Relaxed structures from a DFT study of Ga on Ge's site at the perfect screw dislocation in Ge (Fd-3m)

They can include metastable forms and reference structures, such as a clean host or a free molecule. Learned potentials proposed many of the starting structures, and made any amorphous part.

The defect in the dipole's cell (GaGe575, charge +1), relaxed in r2SCAN:
576
Lattice="21.2816 -19.7002 2.0054 20.7081 19.7002 -2.014 0 0 16.0607" pbc="T T T"
Ge 30.174 10.25 -1.001
Ge 27.838 9.478 -0.775
Ge 13.864 6.906 -0.66
Ge 13.869 9.366 -0.726
Ge 25.524 6.194 -0.564
Ge 16.185 10.209 -0.586
Ge 23.174 10.286 -0.57
Ge 16.184 12.672 -0.552
Ge 25.487 13.59 -0.608
Ge 18.552 6.141 -0.491
Ge 20.866 6.983 -0.48
Ge 20.855 9.446 -0.526
Ge 23.165 12.75 -0.517
Ge 18.498 13.512 -0.476
Ge 18.586 3.68 -0.342
Ge 18.474 15.973 -0.336
Ge 20.78 16.825 -0.315
Ge 20.716 19.282 -0.054
Ge 14.189 -0.472 0.049
Ge 16.447 0.379 -0.032
Ge 40.806 0.405 0.001
Ge 5.837 0.472 0.086
Ge 30.08 0.554 0.275
Ge 25.755 -3.663 0.412
Ge 14.115 -2.938 0.377
Ge 5.715 2.92 0.375
Ge 36.045 3.608 0.402
Ga 33.754 2.757 0.547
Ge 28.073 -2.817 0.555
Ge 8.046 3.673 0.631
Ge 11.835 -3.875 0.67
Ge 8.045 6.152 0.733
Ge 11.827 -6.296 0.75
Ge 30.462 -6.97 0.87
Ge 31.358 6.963 0.885
Ge 10.359 9.422 1.01
Ge 31.358 9.425 0.955
Ge 9.472 -6.988 1.086
Ge 10.359 6.954 1.091
Ge 32.775 -6.166 1.227
Ge 29.001 6.274 1.215
Ge 12.694 10.196 1.236
Ge 32.776 -3.686 1.324
Ge 28.996 3.853 1.296
Ge 26.677 10.289 1.284
Ge 26.673 12.758 1.347
Ge 7.064 -2.774 1.44
Ge 12.751 2.802 1.403
Ge 15.048 6.11 1.396
Ge 17.359 9.406 1.439
Ge 24.349 9.472 1.42
Ge 15.01 13.486 1.444
Ge 22.041 6.17 1.535
Ge 17.368 6.943 1.49
Ge 24.358 7.01 1.454
Ge 19.676 10.245 1.481
Ge 19.666 12.707 1.527
Ge 21.98 13.547 1.515
Ge 4.749 -3.64 1.563
Ge 35.107 -2.931 1.586
Ge 26.715 2.92 1.587
Ge 15.069 3.646 1.55
Ge 10.754 -0.565 1.677
Ge 19.761 2.859 1.701
Ge 22.068 3.707 1.677
Ge 21.949 16.007 1.663
Ge 34.969 -0.478 1.847
Ge 26.641 0.456 1.914
Ge 17.541 -0.451 2.036
Ge 24.383 -0.397 1.995
Ge 2.29 0.439 1.987
Ge 12.971 0.372 1.964
Ge 19.843 0.401 1.983
Ge 37.289 0.382 1.981
Ge 6.973 -0.339 2.116
Ge 20.038 -16.838 2.277
Ge 22.343 -15.986 2.296
Ge 22.241 -3.697 2.305
Ge 17.596 -2.912 2.281
Ge 24.546 -2.844 2.35
Ge 37.264 2.837 2.348
Ge 22.321 -13.526 2.436
Ge 19.96 -6.998 2.443
Ge 15.288 -3.754 2.386
Ge 4.543 3.741 2.388
Ge 17.653 -12.762 2.478
Ge 24.636 -12.685 2.512
Ge 17.653 -10.3 2.533
Ge 24.636 -10.224 2.546
Ge 19.969 -9.459 2.487
Ge 15.301 -6.215 2.527
Ge 22.273 -6.156 2.452
Ge 15.347 -13.626 2.576
Ge 26.958 -6.921 2.621
Ge 10.625 -2.892 2.616
Ge 32.54 3.63 2.63
Ge 12.985 -9.502 2.738
Ge 26.952 -9.379 2.687
Ge 12.988 -7.049 2.744
Ge 29.313 -3.65 2.691
Ge 29.294 -6.124 2.814
Ge 9.2 3.01 2.765
Ge 32.537 6.091 2.822
Ge 30.105 0.608 2.924
Ge 9.103 0.6 3.049
Ge 30.176 10.265 3.019
Ge 33.979 -7.05 3.233
Ge 8.299 -6.13 3.164
Ge 30.207 3.017 3.228
Ge 11.547 6.117 3.169
Ge 8.314 -3.655 3.284
Ge 11.552 3.645 3.315
Ge 27.847 7.017 3.285
Ge 13.862 9.402 3.296
Ge 27.844 9.478 3.272
Ge 31.623 -2.885 3.353
Ge 13.87 6.935 3.362
Ge 16.187 10.216 3.43
Ge 23.17 10.277 3.443
Ge 25.483 13.578 3.394
Ge 18.544 6.133 3.522
Ge 25.524 6.2 3.46
Ge 20.861 6.976 3.531
Ge 20.851 9.439 3.486
Ge 16.179 12.678 3.464
Ge 23.163 12.739 3.495
Ge 18.492 13.52 3.541
Ge 36.28 -3.754 3.589
Ge 3.544 -2.836 3.631
Ge 16.262 2.821 3.616
Ge 25.544 3.74 3.589
Ge 38.585 -2.907 3.691
Ge 23.238 2.893 3.707
Ge 18.574 3.67 3.669
Ge 18.468 15.983 3.683
Ge 20.774 16.828 3.705
Ge 38.53 -0.445 3.932
Ge 27.981 -0.338 3.865
Ge 3.378 -0.392 3.986
Ge 21.008 -0.421 4.021
Ge 16.309 0.371 3.991
Ge 23.292 0.437 3.991
Ge 33.97 0.386 3.997
Ge 40.832 0.404 3.988
Ge 20.692 19.284 3.989
Ge 13.989 -0.486 4.099
Ge 5.636 0.459 4.067
Ge 23.522 -16.807 4.278
Ge 18.866 -16.03 4.324
Ge 18.767 -3.731 4.305
Ge 21.073 -2.878 4.281
Ge 31.758 -0.56 4.293
Ge 18.791 -6.192 4.444
Ge 25.748 -3.641 4.422
Ge 14.112 -2.938 4.39
Ge 5.712 2.923 4.392
Ge 36.057 3.64 4.419
Ge 18.834 -13.567 4.464
Ge 25.808 -13.502 4.523
Ge 21.149 -12.722 4.454
Ge 21.144 -10.259 4.497
Ge 23.462 -9.418 4.539
Ge 16.476 -7.031 4.522
Ge 23.457 -6.954 4.485
Ge 28.063 -2.774 4.539
Ge 14.158 -12.798 4.621
Ge 16.478 -9.493 4.555
Ge 25.776 -6.109 4.582
Ge 11.779 -3.688 4.646
Ge 33.727 2.817 4.566
Ge 28.128 -12.685 4.696
Ge 14.163 -10.34 4.696
Ge 28.129 -10.228 4.71
Ge 7.99 3.861 4.686
Ge 11.782 -6.168 4.751
Ge 8 6.281 4.764
Ge 30.466 -6.983 4.89
Ge 31.357 6.958 4.883
Ge 30.457 -9.445 4.965
Ge 10.363 9.431 5.025
Ge 31.354 9.421 4.966
Ge 9.466 -6.968 5.112
Ge 10.354 6.97 5.1
Ge 32.819 -6.292 5.225
Ge 29.042 6.151 5.245
Ge 32.83 -3.871 5.301
Ge 29.04 3.671 5.346
Ge 12.691 10.214 5.28
Ge 26.659 10.314 5.298
Ge 7.074 -2.816 5.421
Ge 15.047 6.094 5.408
Ge 24.342 9.472 5.437
Ge 26.657 12.77 5.366
Ge 12.762 2.763 5.451
Ge 22.033 6.173 5.549
Ge 17.367 6.936 5.506
Ge 24.348 7.01 5.471
Ge 17.361 9.402 5.452
Ge 19.679 10.244 5.494
Ge 19.671 12.708 5.537
Ge 15.011 13.489 5.466
Ge 21.988 13.551 5.527
Ge 4.755 -3.661 5.564
Ge 35.108 -2.932 5.595
Ge 26.71 2.921 5.606
Ge 15.078 3.624 5.569
Ge 9.069 0.552 5.691
Ge 19.753 2.86 5.711
Ge 22.06 3.712 5.688
Ge 21.96 16.013 5.674
Ge 35.18 -0.465 5.918
Ge 26.838 0.472 5.893
Ge 17.538 -0.455 6.002
Ge 6.854 -0.388 5.981
Ge 24.518 -0.389 6.003
Ge 19.821 0.402 5.971
Ge 37.439 0.379 6.003
Ge 12.852 0.327 6.129
Ge 2.285 0.436 6.056
Ge 20.053 -16.841 6.291
Ge 22.356 -15.995 6.311
Ge 22.251 -3.689 6.324
Ge 17.588 -2.912 6.286
Ge 22.328 -13.534 6.45
Ge 15.283 -3.758 6.403
Ge 24.564 -2.838 6.375
Ge 37.271 2.824 6.36
Ge 4.542 3.741 6.402
Ge 17.655 -12.759 6.495
Ge 24.642 -12.692 6.527
Ge 17.652 -10.296 6.549
Ge 19.969 -9.456 6.505
Ge 19.963 -6.994 6.461
Ge 15.301 -6.219 6.533
Ge 22.279 -6.151 6.47
Ge 15.336 -13.598 6.597
Ge 24.635 -10.232 6.561
Ge 26.952 -6.95 6.629
Ge 9.2 2.876 6.632
Ge 12.979 -9.499 6.721
Ge 26.959 -9.416 6.695
Ge 12.979 -7.037 6.708
Ge 29.271 -3.66 6.674
Ge 32.512 3.636 6.708
Ge 29.274 -6.131 6.821
Ge 10.627 -3.02 6.779
Ge 32.521 6.112 6.831
Ge 31.72 -0.61 6.936
Ge 30.172 10.255 7.029
Ge 10.723 -0.61 7.064
Ge 8.278 -6.126 7.19
Ge 31.622 -3.02 7.224
Ge 11.527 6.111 7.176
Ge 33.973 -7.028 7.298
Ge 8.275 -3.656 7.333
Ge 11.51 3.637 7.298
Ge 27.837 7.029 7.25
Ge 13.869 9.365 7.303
Ge 27.837 9.481 7.256
Ge 30.199 2.879 7.376
Ge 13.864 6.905 7.37
Ge 16.186 10.207 7.443
Ge 25.487 13.59 7.423
Ge 18.552 6.141 7.54
Ge 25.523 6.195 7.467
Ge 20.855 9.446 7.505
Ge 23.173 10.286 7.46
Ge 16.185 12.67 7.477
Ge 23.165 12.75 7.514
Ge 36.275 -3.751 7.602
Ge 3.566 -2.841 7.636
Ge 16.28 2.829 7.642
Ge 25.536 3.736 7.61
Ge 20.867 6.983 7.55
Ge 18.498 13.511 7.554
Ge 38.579 -2.906 7.717
Ge 23.229 2.892 7.714
Ge 18.586 3.68 7.688
Ge 18.475 15.972 7.695
Ge 20.78 16.824 7.715
Ge 33.848 0.326 7.874
Ge 38.526 -0.451 8.006
Ge 3.518 -0.392 8.008
Ge 20.985 -0.421 8.01
Ge 27.855 -0.388 8.028
Ge 16.448 0.38 7.998
Ge 23.287 0.433 7.958
Ge 40.807 0.405 8.032
Ge 20.716 19.28 7.977
Ge 14.19 -0.471 8.079
Ge 5.837 0.471 8.115
Ge 23.518 -16.806 8.307
Ge 18.868 -16.022 8.327
Ge 18.759 -3.725 8.316
Ge 21.065 -2.878 8.292
Ge 30.071 0.553 8.315
Ge 25.754 -3.664 8.442
Ge 14.116 -2.937 8.406
Ge 5.716 2.92 8.405
Ge 36.069 3.621 8.432
Ge 18.84 -13.563 8.477
Ge 25.81 -13.501 8.547
Ge 21.153 -12.722 8.464
Ge 21.145 -10.262 8.511
Ge 16.467 -7.029 8.538
Ge 23.455 -6.961 8.501
Ge 18.783 -6.189 8.458
Ge 14.147 -12.779 8.645
Ge 16.473 -9.492 8.572
Ge 23.462 -9.422 8.552
Ge 25.774 -6.126 8.595
Ge 28.072 -2.817 8.587
Ge 33.753 2.76 8.558
Ge 14.146 -10.309 8.709
Ge 11.836 -3.874 8.7
Ge 8.048 3.672 8.661
Ge 28.122 -12.664 8.763
Ge 28.126 -10.211 8.756
Ge 11.827 -6.295 8.78
Ge 8.045 6.151 8.763
Ge 30.462 -6.969 8.9
Ge 31.354 6.969 8.91
Ge 30.462 -9.437 8.982
Ge 10.358 9.421 9.039
Ge 31.358 9.431 8.983
Ge 9.471 -6.984 9.117
Ge 10.358 6.954 9.121
Ge 28.998 6.277 9.245
Ge 32.775 -6.166 9.256
Ge 28.993 3.857 9.326
Ge 12.694 10.194 9.265
Ge 26.677 10.289 9.315
Ge 32.774 -3.687 9.359
Ge 12.751 2.801 9.434
Ge 15.048 6.11 9.426
Ge 26.673 12.759 9.378
Ge 7.064 -2.774 9.47
Ge 17.368 6.943 9.521
Ge 24.357 7.012 9.485
Ge 17.359 9.406 9.469
Ge 24.348 9.473 9.451
Ge 19.676 10.245 9.511
Ge 15.011 13.482 9.471
Ge 21.98 13.547 9.546
Ge 4.749 -3.641 9.594
Ge 35.106 -2.934 9.614
Ge 26.712 2.92 9.618
Ge 15.07 3.646 9.58
Ge 22.041 6.17 9.566
Ge 19.666 12.706 9.558
Ge 10.754 -0.566 9.708
Ge 19.76 2.859 9.731
Ge 22.066 3.707 9.708
Ge 21.949 16.006 9.694
Ge 34.978 -0.485 9.91
Ge 26.639 0.455 9.946
Ge 24.381 -0.398 10.026
Ge 2.289 0.439 10.017
Ge 12.971 0.372 9.995
Ge 19.844 0.402 10.014
Ge 37.297 0.375 10.016
Ge 17.541 -0.451 10.066
Ge 6.973 -0.339 10.146
Ge 20.036 -16.838 10.308
Ge 22.342 -15.986 10.327
Ge 22.24 -3.699 10.335
Ge 17.597 -2.911 10.311
Ge 15.288 -3.753 10.415
Ge 24.545 -2.846 10.38
Ge 37.251 2.824 10.396
Ge 4.544 3.74 10.417
Ge 22.321 -13.526 10.467
Ge 17.654 -12.769 10.51
Ge 24.635 -12.686 10.543
Ge 19.967 -9.464 10.518
Ge 19.958 -7.001 10.473
Ge 22.271 -6.159 10.482
Ge 15.333 -13.609 10.605
Ge 17.649 -10.304 10.563
Ge 24.635 -10.225 10.577
Ge 15.302 -6.214 10.558
Ge 10.625 -2.892 10.647
Ge 26.951 -9.381 10.717
Ge 26.957 -6.923 10.651
Ge 29.311 -3.654 10.722
Ge 32.554 3.633 10.692
Ge 12.986 -9.5 10.768
Ge 12.989 -7.047 10.774
Ge 29.293 -6.126 10.845
Ge 9.2 3.009 10.795
Ge 32.543 6.105 10.84
Ge 30.105 0.592 10.961
Ge 30.175 10.27 11.046
Ge 9.102 0.6 11.079
Ge 8.298 -6.127 11.194
Ge 30.2 3.002 11.248
Ge 11.547 6.117 11.199
Ge 33.979 -7.053 11.262
Ge 8.313 -3.653 11.315
Ge 11.552 3.645 11.346
Ge 27.848 7.018 11.317
Ge 13.862 9.401 11.327
Ge 27.844 9.479 11.302
Ge 31.621 -2.892 11.387
Ge 13.87 6.934 11.392
Ge 25.482 13.578 11.425
Ge 25.524 6.201 11.49
Ge 20.851 9.438 11.517
Ge 16.186 10.216 11.461
Ge 23.17 10.277 11.474
Ge 16.178 12.677 11.494
Ge 23.163 12.739 11.526
Ge 36.28 -3.76 11.618
Ge 16.262 2.82 11.647
Ge 25.541 3.741 11.619
Ge 18.544 6.133 11.552
Ge 20.861 6.976 11.562
Ge 18.492 13.518 11.572
Ge 38.584 -2.91 11.722
Ge 3.544 -2.837 11.661
Ge 23.236 2.893 11.737
Ge 18.574 3.67 11.699
Ge 18.467 15.981 11.715
Ge 20.773 16.828 11.735
Ge 27.976 -0.343 11.898
Ge 3.378 -0.392 12.017
Ge 38.532 -0.449 11.972
Ge 16.309 0.371 12.021
Ge 23.292 0.437 12.022
Ge 33.966 0.372 12.047
Ge 40.832 0.403 12.019
Ge 20.692 19.283 12.021
Ge 13.989 -0.487 12.129
Ge 21.008 -0.421 12.052
Ge 5.636 0.459 12.097
Ge 23.522 -16.808 12.307
Ge 18.767 -3.73 12.335
Ge 21.073 -2.879 12.312
Ge 31.753 -0.573 12.339
Ge 18.857 -16.03 12.35
Ge 14.112 -2.938 12.42
Ge 5.711 2.922 12.422
Ge 18.832 -13.567 12.499
Ge 21.148 -12.723 12.485
Ge 21.143 -10.261 12.528
Ge 23.455 -6.955 12.516
Ge 18.792 -6.192 12.474
Ge 25.746 -3.643 12.453
Ge 36.059 3.634 12.469
Ge 25.808 -13.503 12.553
Ge 16.48 -9.493 12.587
Ge 23.461 -9.419 12.569
Ge 16.477 -7.03 12.552
Ge 25.774 -6.111 12.613
Ge 28.061 -2.78 12.571
Ge 33.733 2.8 12.621
Ge 14.165 -12.793 12.662
Ge 28.128 -12.686 12.727
Ge 14.165 -10.335 12.728
Ge 28.129 -10.23 12.74
Ge 11.779 -3.688 12.677
Ge 7.99 3.861 12.716
Ge 11.783 -6.169 12.782
Ge 8 6.28 12.795
Ge 30.465 -6.987 12.921
Ge 31.358 6.959 12.914
Ge 30.457 -9.447 12.995
Ge 31.353 9.423 12.99
Ge 9.465 -6.964 13.141
Ge 10.354 6.969 13.13
Ge 10.363 9.43 13.056
Ge 32.819 -6.299 13.255
Ge 32.83 -3.88 13.333
Ge 29.044 6.148 13.273
Ge 12.691 10.212 13.311
Ge 26.659 10.314 13.329
Ge 29.047 3.668 13.381
Ge 15.047 6.094 13.439
Ge 26.656 12.77 13.397
Ge 7.074 -2.816 13.452
Ge 12.762 2.762 13.481
Ge 17.367 6.937 13.537
Ge 24.348 7.01 13.503
Ge 17.36 9.403 13.483
Ge 24.343 9.472 13.467
Ge 19.678 10.243 13.525
Ge 15.011 13.488 13.497
Ge 4.754 -3.661 13.595
Ge 35.11 -2.943 13.621
Ge 26.711 2.921 13.632
Ge 15.078 3.624 13.6
Ge 22.033 6.173 13.58
Ge 19.67 12.707 13.568
Ge 21.987 13.551 13.558
Ge 9.069 0.552 13.722
Ge 19.753 2.86 13.742
Ge 22.059 3.712 13.719
Ge 21.959 16.013 13.704
Ge 26.84 0.472 13.928
Ge 17.537 -0.455 14.032
Ge 35.179 -0.487 13.965
Ge 6.854 -0.388 14.011
Ge 24.519 -0.389 14.034
Ge 19.821 0.402 14.002
Ge 37.433 0.381 14.036
Ge 2.285 0.436 14.086
Ge 12.851 0.326 14.159
Ge 20.049 -16.842 14.318
Ge 22.353 -15.996 14.336
Ge 17.588 -2.913 14.317
Ge 15.282 -3.759 14.434
Ge 22.251 -3.688 14.354
Ge 24.564 -2.837 14.406
Ge 37.276 2.827 14.414
Ge 4.541 3.74 14.431
Ge 22.328 -13.535 14.481
Ge 17.653 -12.761 14.53
Ge 19.97 -9.457 14.536
Ge 19.964 -6.994 14.492
Ge 22.279 -6.151 14.501
Ge 15.335 -13.602 14.638
Ge 24.641 -12.693 14.557
Ge 17.653 -10.298 14.582
Ge 24.634 -10.234 14.591
Ge 15.301 -6.22 14.564
Ge 26.958 -9.42 14.725
Ge 12.979 -7.038 14.739
Ge 26.949 -6.956 14.659
Ge 29.267 -3.671 14.704
Ge 9.199 2.876 14.662
Ge 12.98 -9.501 14.755
Ge 10.627 -3.021 14.809
Ge 32.524 3.634 14.76
Ge 29.269 -6.139 14.852
Ge 32.514 6.102 14.859
Ge 31.738 -0.629 14.978
Ge 10.722 -0.61 15.094
Ge 8.278 -6.126 15.221
Ge 11.527 6.111 15.207
Ge 33.973 -7.029 15.33
Ge 31.613 -3.032 15.251
Ge 11.51 3.637 15.328
Ge 27.839 7.026 15.282
Ge 8.274 -3.656 15.364
Ge 30.211 2.884 15.405
Ge 36.275 -3.753 15.634
Ge 25.539 3.735 15.639
Ge 38.578 -2.905 15.747
Ge 3.565 -2.84 15.667
Ge 16.28 2.828 15.673
Ge 23.23 2.893 15.743
Ge 33.848 0.363 15.87
Ge 3.519 -0.391 16.038
Ge 20.985 -0.42 16.04
Ge 38.524 -0.45 16.036
Ge 23.287 0.433 15.988
Ge 27.863 -0.387 16.06
Ge 23.515 -16.805 16.335
Ge 18.758 -3.726 16.346
Ge 21.065 -2.877 16.323
Ge 18.869 -16.025 16.354
Ge 18.841 -13.565 16.511
Ge 21.153 -12.722 16.494
Ge 21.147 -10.262 16.542
Ge 23.455 -6.96 16.532
Ge 18.783 -6.189 16.488
Ge 25.81 -13.501 16.577
Ge 16.473 -9.494 16.604
Ge 23.462 -9.421 16.583
Ge 16.467 -7.03 16.569
Ge 25.774 -6.125 16.625
Ge 14.143 -12.788 16.687
Ge 14.148 -10.316 16.742
Ge 28.122 -12.665 16.794
Ge 28.126 -10.212 16.786
Ge 30.462 -9.437 17.013
